Relaxed surfaces of ScGe2 (Cmcm)

Miller indices refer to the conventional cell with roughly a = 3.9 Å, b = 14.9 Å, c = 3.8 Å. A slab's termination, or an adsorbate's site, needn't be the most stable one. Unless it was free, the lattice is the bulk crystal's, which may come from another functional.

A (010) slab with O added as an adsorbate (32 Ge, 1 O and 16 Sc atoms), relaxed in r2SCAN with the first 24 atoms held:
49
Lattice="0 7.724 0 -7.5727 -3.862 0 0 0 27.807" pbc="T T F"
Ge -6.626 -1.931 6.159
Ge -4.733 0 6.204
Ge -0.947 0 6.204
Ge -6.626 1.931 6.159
Ge -2.84 1.931 6.159
Ge -4.733 3.862 6.204
Ge -0.947 3.862 6.204
Ge -2.84 5.793 6.159
Sc -4.733 -1.931 8.458
Sc -4.733 1.931 8.458
Sc -0.947 1.931 8.458
Sc -0.947 5.793 8.458
Ge -6.626 0 9.12
Ge -2.84 0 9.12
Ge -6.626 3.862 9.12
Ge -2.84 3.862 9.12
Ge -4.733 0 10.842
Ge -0.947 0 10.842
Ge -4.733 3.862 10.842
Ge -0.947 3.862 10.842
Sc -6.626 -1.931 11.558
Sc -6.626 1.931 11.558
Sc -2.84 1.931 11.558
Sc -2.84 5.793 11.558
Ge -2.84 0 13.743
Ge -2.84 3.862 13.743
Ge -4.718 -1.931 13.801
Ge -6.626 0.009 13.759
Ge -4.739 1.931 13.763
Ge -0.961 1.931 13.801
Ge -6.626 3.853 13.758
Ge -0.94 5.793 13.763
Sc -4.787 0.027 15.984
Sc -0.893 -0.029 15.983
Sc -4.787 3.833 15.983
Sc -0.893 3.889 15.984
Ge -6.626 -1.932 16.625
Ge -2.935 1.93 16.582
Ge -2.744 5.792 16.582
Ge -6.626 1.929 17
Ge -4.621 -1.932 18.219
Ge -1.059 1.93 18.219
Ge -4.775 1.93 18.708
Ge -0.904 5.792 18.708
Sc -2.839 -0.001 18.755
Sc -2.84 3.861 18.755
Sc -6.626 -0.333 19.201
Sc -6.626 4.193 19.202
O -6.626 -1.932 20.294

A (010) slab with O added as an adsorbate (32 Ge, 1 O and 16 Sc atoms), relaxed in r2SCAN with the first 24 atoms held:
49
Lattice="0 7.724 0 -7.5727 -3.862 0 0 0 27.807" pbc="T T F"
Sc -6.626 0 6.569
Sc -2.84 0 6.569
Sc -6.626 3.862 6.569
Sc -2.84 3.862 6.569
Ge -4.733 -1.931 6.834
Ge -4.733 1.931 6.834
Ge -0.947 1.931 6.834
Ge -0.947 5.793 6.834
Ge -6.626 -1.931 8.691
Ge -6.626 1.931 8.691
Ge -2.84 1.931 8.691
Ge -2.84 5.793 8.691
Sc -4.733 0 9.32
Sc -0.947 0 9.32
Sc -4.733 3.862 9.32
Sc -0.947 3.862 9.32
Ge -4.733 -1.931 11.503
Ge -4.733 1.931 11.503
Ge -0.947 1.931 11.503
Ge -0.947 5.793 11.503
Ge -6.626 0 11.558
Ge -2.84 0 11.558
Ge -6.626 3.862 11.558
Ge -2.84 3.862 11.558
Sc -6.618 -1.932 13.749
Sc -6.612 1.933 13.712
Sc -2.854 1.933 13.712
Sc -2.847 5.792 13.749
Ge -4.733 3.82 14.446
Ge -4.733 -0.025 14.523
Ge -1.022 -0.013 14.481
Ge -0.872 3.849 14.481
Ge -6.692 3.863 16.042
Ge -2.774 3.863 16.042
Ge -6.554 0.052 16.26
Ge -2.912 0.052 16.26
Sc -4.733 -2.142 16.887
Sc -0.934 1.967 16.851
Sc -0.959 5.829 16.851
Sc -4.733 2.18 17.286
O -4.733 3.959 18.238
Ge -6.508 -1.035 18.818
Ge -2.958 -1.035 18.818
Ge -0.748 0.175 19.11
Ge -1.145 4.037 19.11
Ge -6.901 1.89 19.376
Ge -2.564 1.89 19.376
Ge -4.733 4.972 19.79
Ge -4.733 0.69 20.071

A (010) slab (32 Ge and 16 Sc atoms), relaxed in r2SCAN with the first 24 atoms held:
48
Lattice="0 7.724 0 -7.5727 -3.862 0 0 0 27.807" pbc="T T F"
Ge -6.626 -1.931 6.159
Ge -4.733 0 6.204
Ge -0.947 0 6.204
Ge -6.626 1.931 6.159
Ge -2.84 1.931 6.159
Ge -4.733 3.862 6.204
Ge -0.947 3.862 6.204
Ge -2.84 5.793 6.159
Sc -4.733 -1.931 8.458
Sc -4.733 1.931 8.458
Sc -0.947 1.931 8.458
Sc -0.947 5.793 8.458
Ge -6.626 0 9.12
Ge -2.84 0 9.12
Ge -6.626 3.862 9.12
Ge -2.84 3.862 9.12
Ge -4.733 0 10.842
Ge -0.947 0 10.842
Ge -4.733 3.862 10.842
Ge -0.947 3.862 10.842
Sc -6.626 -1.931 11.558
Sc -6.626 1.931 11.558
Sc -2.84 1.931 11.558
Sc -2.84 5.793 11.558
Ge -4.733 -1.931 13.769
Ge -6.626 0 13.755
Ge -2.84 0 13.754
Ge -4.733 1.931 13.77
Ge -0.947 1.931 13.769
Ge -6.626 3.862 13.754
Ge -2.84 3.862 13.754
Ge -0.946 5.793 13.77
Sc -4.733 -0.001 15.971
Sc -0.947 -0.001 15.971
Sc -4.733 3.861 15.971
Sc -0.947 3.861 15.971
Ge -6.626 -1.932 16.605
Ge -6.626 1.929 16.606
Ge -2.839 1.93 16.605
Ge -2.84 5.792 16.605
Ge -4.733 -1.932 18.461
Ge -4.734 1.93 18.458
Ge -0.946 1.93 18.461
Ge -0.946 5.792 18.458
Sc -6.626 -0.001 18.724
Sc -2.839 -0.001 18.724
Sc -6.626 3.861 18.725
Sc -2.84 3.861 18.724
